Relaxed structures: Ag(111) on PbO(001) (litharge structure)

The metal film is strained to fit the substrate, and the learned potential PET-MAD placed it. DFT then relaxed the substrate's upper half and the film's two nearest planes, with the rest of the film rigid.

The substrate's slab alone (28 O and 28 Pb atoms), relaxed in r2SCAN+rVV10:
56
Lattice="3.9789 7.9578 0 -11.9366 3.9789 0 0 0 28.6586" pbc="T T F"
Pb -3.98 1.99 5.5
Pb -0.001 1.99 5.5
Pb -7.959 5.969 5.5
Pb -3.98 5.969 5.5
Pb -0.001 5.969 5.5
Pb -7.959 9.948 5.5
Pb -3.98 9.948 5.5
O -0.002 0.003 6.695
O -5.97 1.991 6.697
O -1.991 1.991 6.697
O -7.959 3.981 6.695
O -3.981 3.981 6.695
O -0.002 3.981 6.695
O -9.949 5.97 6.697
O -5.97 5.97 6.697
O -1.991 5.969 6.697
O 1.987 5.969 6.697
O -7.959 7.96 6.695
O -3.981 7.96 6.695
O -0.002 7.96 6.695
O -5.97 9.948 6.697
Pb -9.947 3.979 7.889
Pb -5.968 3.979 7.889
Pb -1.989 3.979 7.889
Pb 1.989 3.979 7.889
Pb -5.968 7.958 7.889
Pb -1.989 7.958 7.889
Pb 1.989 7.958 7.889
Pb -3.977 1.98 10.638
Pb 0.003 1.997 10.638
Pb -7.956 5.972 10.626
Pb -3.978 5.965 10.626
Pb 0.003 5.967 10.641
Pb -7.954 9.949 10.625
Pb -3.973 9.943 10.625
O -1.987 1.988 11.83
O -11.928 3.981 11.814
O -7.954 3.978 11.809
O -3.982 3.975 11.815
O 0.003 3.982 11.839
O -9.941 5.974 11.823
O -5.967 5.968 11.816
O -1.993 5.966 11.819
O 1.998 5.968 11.819
O -7.951 7.96 11.815
O -3.979 7.955 11.814
O 0.003 7.952 11.839
O -5.962 9.947 11.812
O -1.989 9.939 11.825
Pb -9.94 3.978 13.004
Pb -5.97 3.978 13.005
Pb -1.995 3.98 13.017
Pb -9.936 7.961 13.018
Pb -5.965 7.958 13.004
Pb -1.995 7.952 13.018
Pb 2.001 7.954 13.016

The substrate's slab alone (28 O and 28 Pb atoms), relaxed in r2SCAN+rVV10:
56
Lattice="3.9789 7.9578 0 -11.9366 3.9789 0 0 0 28.6586" pbc="T T F"
Pb -3.98 1.99 5.5
Pb -0.001 1.99 5.5
Pb -7.959 5.969 5.5
Pb -3.98 5.969 5.5
Pb -0.001 5.969 5.5
Pb -7.959 9.948 5.5
Pb -3.98 9.948 5.5
O -0.002 0.003 6.695
O -5.97 1.991 6.697
O -1.991 1.991 6.697
O -7.959 3.981 6.695
O -3.981 3.981 6.695
O -0.002 3.981 6.695
O -9.949 5.97 6.697
O -5.97 5.97 6.697
O -1.991 5.969 6.697
O 1.987 5.969 6.697
O -7.959 7.96 6.695
O -3.981 7.96 6.695
O -0.002 7.96 6.695
O -5.97 9.948 6.697
Pb -9.947 3.979 7.889
Pb -5.968 3.979 7.889
Pb -1.989 3.979 7.889
Pb 1.989 3.979 7.889
Pb -5.968 7.958 7.889
Pb -1.989 7.958 7.889
Pb 1.989 7.958 7.889
Pb -3.982 1.988 10.548
Pb -0.003 1.988 10.548
Pb -7.961 5.967 10.548
Pb -3.982 5.967 10.548
Pb -0.003 5.967 10.548
Pb -7.961 9.945 10.548
Pb -3.982 9.945 10.548
O -1.993 1.988 11.736
O -7.961 3.977 11.736
O -3.982 3.977 11.736
O -0.003 3.977 11.736
O -9.95 5.966 11.736
O -5.972 5.966 11.736
O -1.993 5.966 11.736
O 1.986 5.966 11.736
O -7.961 7.956 11.736
O -3.982 7.956 11.736
O -0.004 7.956 11.736
O 3.975 7.956 11.736
O -5.972 9.945 11.736
O -1.993 9.945 11.736
Pb -9.95 3.977 12.925
Pb -5.972 3.977 12.925
Pb -1.993 3.977 12.925
Pb 1.986 3.977 12.925
Pb -5.972 7.956 12.925
Pb -1.993 7.956 12.925
Pb 1.986 7.956 12.925

The strained film alone (60 Ag atoms), relaxed in r2SCAN+rVV10:
60
Lattice="3.9789 7.9578 0 -11.9366 3.9789 0 0 0 28.6586" pbc="T T F"
Ag 0.194 0.891 15.225
Ag -7.233 2.748 15.225
Ag -4.316 3.013 15.225
Ag -1.398 3.278 15.225
Ag 1.52 3.543 15.225
Ag -8.825 5.135 15.225
Ag -5.907 5.4 15.225
Ag -2.989 5.665 15.225
Ag -0.071 5.931 15.225
Ag 2.846 6.196 15.225
Ag -7.499 7.788 15.225
Ag -4.581 8.053 15.225
Ag -1.663 8.318 15.225
Ag 1.255 8.583 15.225
Ag -6.172 10.44 15.225
Ag -5.677 2.045 17.545
Ag -2.759 2.31 17.545
Ag 0.159 2.575 17.545
Ag -10.186 4.167 17.545
Ag -7.268 4.432 17.545
Ag -4.35 4.697 17.545
Ag -1.433 4.963 17.545
Ag 1.485 5.228 17.545
Ag -8.86 6.819 17.545
Ag -5.942 7.085 17.545
Ag -3.024 7.35 17.545
Ag -0.106 7.615 17.545
Ag 2.812 7.881 17.545
Ag -7.533 9.472 17.545
Ag -4.616 9.737 17.545
Ag -1.172 1.596 19.859
Ag -8.599 3.453 19.859
Ag -5.681 3.718 19.859
Ag -2.763 3.983 19.859
Ag 0.154 4.249 19.859
Ag -10.191 5.84 19.859
Ag -7.273 6.106 19.859
Ag -4.355 6.371 19.859
Ag -1.437 6.636 19.859
Ag 1.481 6.901 19.859
Ag -8.864 8.493 19.859
Ag -5.947 8.758 19.859
Ag -3.029 9.023 19.859
Ag -0.111 9.289 19.859
Ag -7.538 11.145 19.859
Ag 0.331 0.889 22.212
Ag -7.096 2.746 22.212
Ag -4.178 3.011 22.212
Ag -1.26 3.276 22.212
Ag 1.657 3.541 22.212
Ag -8.688 5.133 22.212
Ag -5.77 5.398 22.212
Ag -2.852 5.663 22.212
Ag 0.066 5.929 22.212
Ag 2.984 6.194 22.212
Ag -7.361 7.785 22.212
Ag -4.443 8.051 22.212
Ag -1.526 8.316 22.212
Ag 1.392 8.581 22.212
Ag -6.035 10.438 22.212
